Relaxed structures: amorphous Al54Y32Sr14 oxynitride with 12% N

A learned potential made each cell by melting and quenching, and DFT then relaxed it at 0 K.

A cell of the glass, with its volume free (Al23N7O51Sr6Y14), relaxed in r2SCAN+rVV10:
101
Lattice="11.0831 0 0 0 11.0831 0 0 0 11.0831" pbc="T T T"
N 3.097 4.572 0.023
N 8.611 4.248 0.44
Sr 2.644 9.084 0.367
O 0.825 7.383 0.453
O 9.911 1.864 0.72
N 0.237 4.669 0.791
Y 6.282 8.428 0.889
O 6.435 10.562 0.91
O 4.717 1.568 0.981
Al 1.815 3.572 0.951
O 6.554 6.297 0.97
O 0.929 10.632 1.012
Y 4.398 5.865 1.25
O 9.763 9.181 1.167
Al 6.153 2.552 1.444
Al 9.998 3.517 1.516
Al 0.327 6.235 1.751
O 9.648 6.447 2.014
Sr 8.655 0.023 2.06
O 5.72 4.104 2.13
O 4.369 8.265 2.136
Al 9.261 8.107 2.414
Y 7.683 5.302 2.594
O 1.726 3.221 2.688
Al 0.995 10.781 2.725
O 7.055 1.744 2.765
O 7.654 8.658 2.763
Sr 5.064 0.099 3.005
O 9.479 3.624 3.218
O 3.976 5.553 3.347
O 1.113 6.467 3.301
N 2.546 0.421 3.359
O 10.678 0.086 3.719
Al 2.615 2.151 3.744
O 1.579 9.148 3.676
Al 4.979 4.184 3.9
Y 3.474 7.531 3.941
O 4.328 2.521 4.016
O 10.056 8.171 3.996
O 7.278 6.51 4.407
Al 0.62 7.815 4.378
Y 8.067 2.381 4.567
O 6.68 4.004 4.611
Sr 0.414 4.249 4.603
Al 2.473 10.345 4.718
O 8.253 10.747 4.808
O 4.069 9.72 5.011
Y 8.156 8.298 5.099
Al 10.017 10.859 5.325
O 2.014 2.418 5.461
O 4.703 7.26 5.742
O 4.448 4.603 5.751
O 1.636 7.427 5.777
O 9.582 1.326 6.164
O 6.559 1.468 6.205
O 1.6 10.685 6.197
Y 4.527 2.551 6.317
Y 6.484 5.623 6.256
Al 4.945 8.892 6.277
O 10.157 9.459 6.43
Al 7.45 11.009 6.367
O 10.142 3.894 6.655
N 6.618 9.39 6.666
Al 1.724 1.274 6.779
O 8.66 6.596 6.873
Y 3.207 6.032 7.049
Al 10.164 2.333 7.525
O 3.296 1.182 7.583
Al 9.268 5.087 7.638
Y 1.063 9.024 7.73
O 7.664 4.324 7.879
O 4.191 9.129 7.93
O 0.569 1.57 8.028
O 2.422 4.366 8.241
O 5.181 6.352 8.186
O 7.83 11.037 8.15
O 5.179 3.224 8.329
Y 7.01 2.071 8.446
Sr 8.795 8.477 8.399
Al 6.36 10.066 8.486
O 2.049 7.253 8.568
Al 3.679 10.821 8.558
O 9.248 2.27 9.054
O 10.314 5.2 9.096
Al 4.932 7.814 9.085
N 5.256 0.222 9.269
O 2.177 10.427 9.318
O 6.501 8.619 9.493
O 10.804 9.361 9.516
Y 3.394 2.923 9.582
Y 1.442 5.579 9.777
Sr 6.472 4.987 9.906
Y 0.418 0.632 10.293
O 9.301 7.164 10.444
Al 8.686 2.599 10.711
O 4.373 7.556 10.687
N 6.92 2.171 10.794
Al 9.705 5.471 10.77
Al 5.778 0.693 10.931
O 1.694 2.231 10.858
Al 10.512 8.362 10.93

A cell of the glass, with its volume free (Al23N7O51Sr6Y14), relaxed in r2SCAN+rVV10:
101
Lattice="11.0539 0 0 0 11.0539 0 0 0 11.0539" pbc="T T T"
O 4.116 7.019 0.211
Sr 5.621 2.915 0.295
O 9.496 2.071 0.447
O 2.904 3.982 0.709
O 7.276 4.624 0.818
O 1.853 8.733 0.777
Al 1.375 3.13 1.01
O 9.404 9.625 1.12
O 5.419 10.717 1.148
O 0.423 11.018 1.088
O 0.14 4.274 1.326
O 7.354 1.507 1.826
O 6.553 7.217 1.81
Al 4.727 7.093 1.861
Sr 2.68 11.02 1.971
Al 9.004 2.121 2.149
Y 8.838 7.788 2.089
O 4.818 5.338 2.196
Al 6.581 5.421 2.156
O 10.818 6.956 2.173
Al 5.965 0.687 2.44
Al 10.421 10.427 2.513
O 1.745 2.33 2.565
O 4.759 1.967 2.831
Y 1.64 7.739 2.841
O 3.815 8.214 2.77
Y 3.426 3.8 2.92
O 8.991 3.665 3.043
N 9.893 0.991 3.276
Y 10.817 4.978 3.342
O 0.985 9.829 3.347
O 9.191 9.405 3.591
O 2.025 5.498 3.684
O 6.864 5.158 3.878
O 6.134 10.984 4.015
O 9.053 6.666 4.119
Al 7.909 3.821 4.378
Y 0.676 1.523 4.483
Y 8.334 0.218 4.727
Sr 4.814 8.999 4.773
N 2.754 0.263 5.045
Y 4.753 1.415 5.016
O 7.197 2.38 4.985
O 0.267 3.559 5.109
Al 7.637 6.266 5.096
O 3.584 3.669 5.218
O 1.061 7.941 5.186
Al 1.527 9.743 5.2
Al 2.805 5.423 5.28
O 4 6.675 5.386
Y 9.874 8.332 5.369
O 10.988 10.415 5.626
O 8.376 4.735 5.866
N 6.718 7.566 5.96
O 8.505 9.768 6.355
Al 5.24 6.662 6.612
O 8.826 1.346 6.747
Al 7.516 2.47 6.794
O 2.068 5.352 6.877
Al 2.427 0.325 6.96
O 5.665 5.006 6.99
O 5.802 2.034 7.053
Al 7.045 9.07 7.08
N 2.427 9.487 7.098
N 5.492 10.12 7.132
O 0.911 1.333 7.164
O 9.605 6.804 7.167
Y 0.696 3.577 7.257
Y 4.065 3.539 7.418
Y 1.323 7.528 7.508
Al 8.921 5.149 7.557
Y 10.191 10.922 7.587
Al 5.291 0.639 8.048
Al 4.079 9.176 8.013
N 3.529 1.266 8.09
O 7.753 3.588 8.134
O 4.623 7.437 8.067
O 10.286 4.483 8.414
O 10.661 8.726 8.435
Al 6.528 4.776 8.504
Al 9.14 7.67 8.731
O 7.754 8.821 8.712
O 7.752 6.012 8.765
O 2.44 3.587 8.901
O 5.104 4.439 9.472
Al 2.625 1.927 9.601
O 2.009 7.207 9.583
O 5.969 0.791 9.68
O 10.216 0.008 9.765
N 4.091 9.504 9.837
Y 3.121 5.337 10.108
Sr 6.255 7.575 10.108
O 9.422 7.36 10.491
O 1.098 2.137 10.572
Al 3.016 8.286 10.62
Al 4.691 10.994 10.622
Y 10.982 9.011 10.713
Sr 7.962 0.024 10.822
Sr 9.456 4.682 10.752
O 3.576 1.278 10.94
Al 10.828 1.074 10.984

A cell of the glass, with its volume free (Al24N7O51Sr6Y13), relaxed in r2SCAN+rVV10:
101
Lattice="10.9113 0 0 0 10.9113 0 0 0 10.9113" pbc="T T T"
Sr 0.064 1.658 0.053
O 4.222 4.801 0.157
O 1.634 5.668 0.177
Al 4.239 3.059 0.525
Y 8.362 4.594 0.472
O 5.419 7.498 0.478
Al 1.913 9.845 0.461
Sr 6.99 1.183 0.661
Al 4.645 9.152 0.74
O 2.583 2.897 1.163
O 0.377 10.373 1.227
Al 4.874 6.023 1.293
N 8.953 8.087 1.436
O 5.941 9.965 1.653
N 3.133 9.301 1.76
O 9.964 5.182 1.881
Al 9.777 9.646 1.863
O 8.757 0.172 2.044
Y 1.222 4.647 1.966
O 6.299 5.262 2.008
N 5.087 2.495 2.062
O 7.948 3.088 2.142
O 0.201 2.474 2.443
Al 3.353 2.531 2.733
O 1.265 6.943 2.681
Al 6.383 3.616 2.781
O 4.065 6.687 2.794
Sr 6.704 7.905 2.89
Al 2.683 7.951 2.952
Y 10.123 6.972 3.183
O 2.862 0.975 3.28
Y 0.763 0.544 3.37
Y 4.792 10.901 3.418
O 10.516 9.382 3.477
Y 9.542 3.343 3.626
O 3.039 4.042 3.619
Al 8.251 0.304 3.726
O 6.75 1.036 4.137
O 0.326 4.641 4.149
O 8.182 9.549 4.447
O 9.595 1.114 4.566
N 6.399 3.897 4.647
O 5.184 9.063 4.558
Y 4.543 5.53 4.7
O 2.544 8.604 4.74
O 8.979 5.527 4.772
Al 1.781 4.072 4.859
O 6.525 6.696 5.102
Al 9.885 9.715 5.154
O 4.602 1.507 5.44
Al 6.237 2.193 5.416
O 1.771 2.427 5.403
Al 7.412 5.221 5.481
O 0.62 10.58 5.477
O 2.023 5.591 5.704
O 10.702 8.108 5.832
Al 3.992 8.649 5.87
Y 6.933 8.66 6.115
Al 1.367 9.074 6.094
Y 10.71 5.628 6.234
Al 3.319 2.322 6.251
O 4.111 6.899 6.452
O 3.809 4.025 6.627
O 8.907 9.739 6.912
Y 0.384 1.358 6.966
O 6.812 2.159 7.086
N 10.595 3.58 7.136
O 5.191 9.386 7.051
Al 2.955 5.608 7.205
O 7.545 5.032 7.286
O 2.773 9.019 7.298
O 2.779 1.42 7.641
Al 10.02 8.508 7.661
O 9.608 6.803 7.813
O 0.516 9.559 7.758
O 6.823 7.664 8.216
Sr 5.427 0.422 8.347
Y 8.636 2.927 8.271
O 1.418 5.582 8.288
Al 7.999 6.367 8.355
Sr 5.575 4.011 8.532
Y 4.633 7.901 8.646
N 9.861 1.155 8.674
Al 0.458 4.112 8.714
Al 8.915 10.563 8.701
O 3.857 5.786 8.769
Al 1.895 9.709 8.826
O 9.428 8.946 9.33
Al 2.767 1.75 9.375
O 1.961 3.371 9.444
O 7.403 10.598 9.589
O 4.415 2.205 9.902
O 10.093 4.064 9.937
Al 2.687 5.079 9.909
N 2.036 0.241 9.999
O 7.307 3.192 10.049
O 4.717 9.584 9.956
O 8.041 6.301 10.086
O 1.797 8.528 10.122
Sr 10.752 7.054 10.498
Y 7.547 8.499 10.541

A cell of the glass, with its volume free (Al23N7O51Sr6Y14), relaxed in r2SCAN+rVV10:
101
Lattice="11.0909 0 0 0 11.0909 0 0 0 11.0909" pbc="T T T"
O 6.792 1 0.416
N 6.059 8.989 0.556
Y 2.323 6.747 0.665
Al 7.508 7.746 0.807
O 3.785 5.106 0.873
Al 5.562 5.282 0.853
O 0.555 5.118 1.014
Al 2.654 0.444 1.235
O 3.665 10.061 1.269
Y 10.292 8.767 1.368
Y 8.874 1.117 1.474
O 3.796 1.706 1.453
O 6.05 3.734 1.498
O 10.646 11.022 1.483
O 6.291 6.618 1.699
O 1.278 8.164 1.951
Al 5.399 8.095 2.13
Y 5.707 0.086 2.165
O 9.587 3.043 2.231
O 8.416 8.136 2.234
O 3.726 7.681 2.311
Al 10.939 4.194 2.398
Y 3.778 3.544 2.481
Al 2.64 9.142 2.629
O 1.881 10.855 2.647
O 1.413 3.282 2.883
O 7.694 0.156 3.123
Al 0.192 10.787 3.099
O 5.751 9.136 3.48
O 10.492 9.32 3.599
O 10.495 5.293 3.685
Sr 7.194 3.629 3.755
O 5.02 0.95 4.021
Y 8.221 9.041 4.173
O 0.168 0.917 4.308
Al 1.112 2.401 4.379
N 4.639 3.72 4.427
Sr 0.971 7.211 4.407
O 2.562 9.133 4.433
Al 4.226 2.091 5.096
O 2.481 1.785 5.3
Al 10.092 4.753 5.313
O 3.12 6.275 5.251
Y 4.467 8.183 5.285
O 0.035 3.269 5.484
Al 4.413 5.134 5.524
O 5.842 6.216 5.472
Y 6.303 0.116 5.599
O 7.505 1.983 5.685
O 8.804 7.347 5.738
O 8.842 10.534 5.713
Y 9.692 1.43 5.819
N 8.341 4.56 5.908
O 6.646 8.967 5.959
Y 2.011 10.7 6.003
Al 7.47 6.147 6.23
O 0.008 5.829 6.312
O 4.271 10.283 6.294
O 4.918 1.684 6.641
O 0.111 8.636 6.663
Al 10.148 7.178 6.877
Al 7.725 3.181 7.004
Al 9.918 9.907 6.962
O 11.044 0.173 7.16
O 4.128 4.453 7.216
Sr 1.576 4.289 7.332
O 3.436 8.151 7.494
Al 7.232 8.51 7.577
O 9.155 2.389 7.688
Al 4.767 2.914 7.834
N 7.177 6.693 7.958
Al 4.204 9.715 7.985
O 2.498 10.587 8.241
O 6.458 3.087 8.318
N 8.742 9.394 8.284
O 5.869 9.213 8.507
O 10.362 7.057 8.596
Sr 4.709 6.454 8.655
Y 1.535 8 8.685
O 3.563 2.357 9.022
Al 9.659 2.942 9.243
O 0.248 3.443 9.324
Al 3.117 0.692 9.408
Al 7.707 5.904 9.517
O 1.75 5.961 9.558
N 8.687 4.371 9.735
Al 9.486 8.384 9.657
Sr 10.881 0.079 9.829
O 4.482 10.73 9.784
Y 7.122 10.437 10.029
Y 10.545 5.536 10.206
O 6.15 5.308 10.307
O 3.334 8.102 10.295
O 0.137 8.734 10.279
O 9.082 1.691 10.358
Y 7.016 3.072 10.537
O 1.961 0.82 10.747
N 8.65 7.057 10.667
Sr 2.119 3.412 10.779
Al 4.409 9.327 10.907
O 8.901 9.767 10.954

A cell of the glass, with its volume free (Al23N7O51Sr6Y14), relaxed in r2SCAN+rVV10:
101
Lattice="10.9636 0 0 0 10.9636 0 0 0 10.9636" pbc="T T T"
O 0.722 0.112 0.106
O 7.844 10.065 0.053
Al 0.85 1.831 0.35
N 7.553 2.754 0.488
O 6.264 7.891 0.585
O 2.12 8.755 0.658
Al 4.118 4.566 0.842
Al 3.877 1.787 0.876
O 5.764 5.325 0.896
Al 7.89 8.522 0.947
Al 9.608 6.334 0.982
Al 7.675 4.519 1.206
Y 9.165 0.453 1.295
O 2.231 2.318 1.325
O 10.537 2.346 1.441
Y 0.992 4.666 1.515
O 9.435 4.801 1.953
O 0.074 6.84 2.029
Al 6.113 6.75 1.955
Al 6.754 2.214 2.088
O 7.952 6.789 2.118
N 5.03 1.694 2.284
O 3.386 4.928 2.442
O 8.377 9.34 2.454
Y 1.208 8.852 2.573
O 10.671 10.614 2.806
O 8.036 1.329 2.948
O 7.094 3.832 2.858
O 2.984 10.454 3.064
Y 9.376 3.075 3.285
Al 4.413 0.5 3.469
N 5.197 7.038 3.467
Al 3.546 6.315 3.575
O 0.649 4.455 3.699
Sr 1.381 1.212 3.833
Al 9.486 9.744 3.82
O 2.426 7.642 3.903
Y 9.934 6.299 3.971
Sr 5.017 3.714 4.267
O 10.603 8.412 4.275
Y 6.812 8.566 4.265
O 5.433 10.321 4.3
O 3.73 1.462 4.893
O 10.26 1.852 4.906
Y 3.621 9.237 4.927
O 3.172 5.303 5.106
O 9.219 4.297 5.23
Al 1.463 4.835 5.228
N 8.354 9.894 5.199
O 8.375 7.03 5.398
O 1.772 10.384 5.646
Sr 7.885 1.099 5.842
O 0.426 6.189 5.856
Al 10.257 3.131 6.107
O 5.773 8.232 6.238
Y 0.733 8.586 6.191
O 5.978 4.924 6.276
O 0.972 3.596 6.406
Al 4.238 1.197 6.553
O 5.652 2.26 6.589
Y 8.023 5.411 6.699
O 2.803 8.121 6.762
Y 4.208 6.38 6.932
Y 8.629 8.696 6.944
O 10.399 9.87 7.376
Sr 0.765 0.909 7.503
O 9.516 2.326 7.45
Al 5.711 3.73 7.556
Al 0.321 5.772 7.592
N 4.438 10.536 7.574
Al 5.727 9.158 7.737
O 3.385 1.878 8.044
O 1.988 5.591 8.086
Al 3.338 9.101 8.13
O 9.791 4.959 8.159
O 7.264 9.923 8.222
O 4.601 4.807 8.435
O 7.882 6.888 8.434
O 10.666 7.313 8.359
O 6.983 3.607 8.767
N 4.683 7.955 8.756
Al 4.364 0.742 9.082
Y 2.684 3.785 9.137
O 1.969 9.662 9.056
Al 9.385 6.343 9.447
O 6.054 1.073 9.548
Y 9.325 3.093 9.515
Al 7.518 0.055 9.6
Sr 10.33 9.569 9.683
O 9.077 0.881 9.765
O 0.736 2.698 9.786
Y 6.143 6.537 9.809
Sr 1.772 7.074 10.027
Al 6.237 2.767 10.204
O 10.74 5.643 10.642
O 3.571 0.391 10.651
N 4.487 3.093 10.707
O 8.217 5.43 10.667
Al 2.226 10.207 10.737
O 9.225 7.771 10.891
O 2.664 5.12 10.959

A cell of the glass, with its volume free (Al23N7O51Sr6Y14), relaxed in r2SCAN+rVV10:
101
Lattice="11.1568 0 0 0 11.1568 0 0 0 11.1568" pbc="T T T"
O 3.652 4.594 0.026
Y 9.201 8.878 0.073
Al 8.821 1.252 0.256
Sr 1.421 8.96 0.393
Al 3.034 6.257 0.526
Al 0.391 5.955 0.684
Al 3.508 0.117 0.809
O 10.541 7.36 0.811
N 7.282 0.441 0.929
O 5.918 3.429 0.899
Sr 0.695 1.353 0.965
Al 5.923 1.639 1.143
Sr 5.584 8.354 1.225
Al 4.619 4.419 1.524
O 9.6 2.005 1.573
O 10.931 4.587 1.585
O 3.766 9.832 1.742
O 4.538 6.17 1.845
O 1.826 6.304 1.841
O 2.916 1.214 2.024
O 8.883 9.416 2.135
O 0.93 10.395 2.418
Al 9.998 3.372 2.459
Al 7.628 10.652 2.56
O 5.459 1.7 2.886
O 3.68 3.799 2.868
Y 1.506 4.597 3.241
Sr 9.343 6.775 3.16
Al 3.76 2.075 3.281
O 6.458 9.485 3.323
O 0.307 2.675 3.351
O 8.747 4.029 3.472
Y 10.343 10.218 3.632
Y 2.761 10.287 3.584
O 8.423 0.284 3.921
Y 6.678 3.277 4.054
Y 4.235 6.548 4.13
O 11.122 5.534 4.328
O 10.74 8.302 4.301
O 6.052 5.351 4.45
O 2.783 8.327 4.703
N 2.779 1.502 4.763
Al 0.968 1.9 4.812
Al 6.066 9.492 5.028
O 2.691 5.363 5.084
O 4.598 10.515 5.159
O 0.105 0.437 5.325
Y 0.972 7.155 5.35
Y 9.749 4.19 5.529
O 5.36 7.919 5.579
O 8.865 6.162 5.838
Al 4.242 0.948 5.915
N 5.1 2.528 5.86
O 7.833 2.962 5.911
O 0.564 3.177 5.979
Sr 8.664 0.601 6.211
Y 6.746 6.349 6.37
O 7.144 9.787 6.423
Y 2.975 3.612 6.545
Y 3.696 9.189 6.941
Al 0.743 0.203 6.97
Al 6.387 3.129 6.975
O 9.823 9.493 6.977
O 1.427 9.743 7.185
O 1.781 1.532 7.496
O 5.883 4.747 7.457
O 4.156 0.24 7.566
Al 9.529 6.232 7.577
N 0.111 6.985 7.554
Al 8.246 9.032 7.63
Al 0.025 8.774 7.827
N 9.587 4.38 7.927
O 10.565 0.725 8.042
O 1.712 4.585 8.144
O 2.949 7.266 8.171
N 8.096 7.286 8.201
Y 0.074 2.911 8.397
O 6.901 2.594 8.605
Al 1.469 6.3 8.581
O 4.926 9.058 8.756
O 3.734 3.305 8.857
O 8.32 10.184 9.031
Al 8.409 3.612 9.127
Y 3.028 1.24 9.226
Sr 6.148 11.117 9.214
Al 9.978 10.794 9.272
Al 4.232 7.603 9.375
O 10.931 9.281 9.496
O 5.488 6.414 9.623
Y 5.546 4.204 9.704
Al 7.271 6.651 9.728
Al 2.382 4.177 9.861
O 9.195 2.311 10
O 7.641 4.931 9.999
O 1.449 2.709 10.171
N 1.535 5.861 10.399
O 2.271 11.05 10.755
O 3.547 7.773 10.978
O 9.988 11.121 10.992
O 4.729 1.024 11.055
O 7.467 7.694 11.109
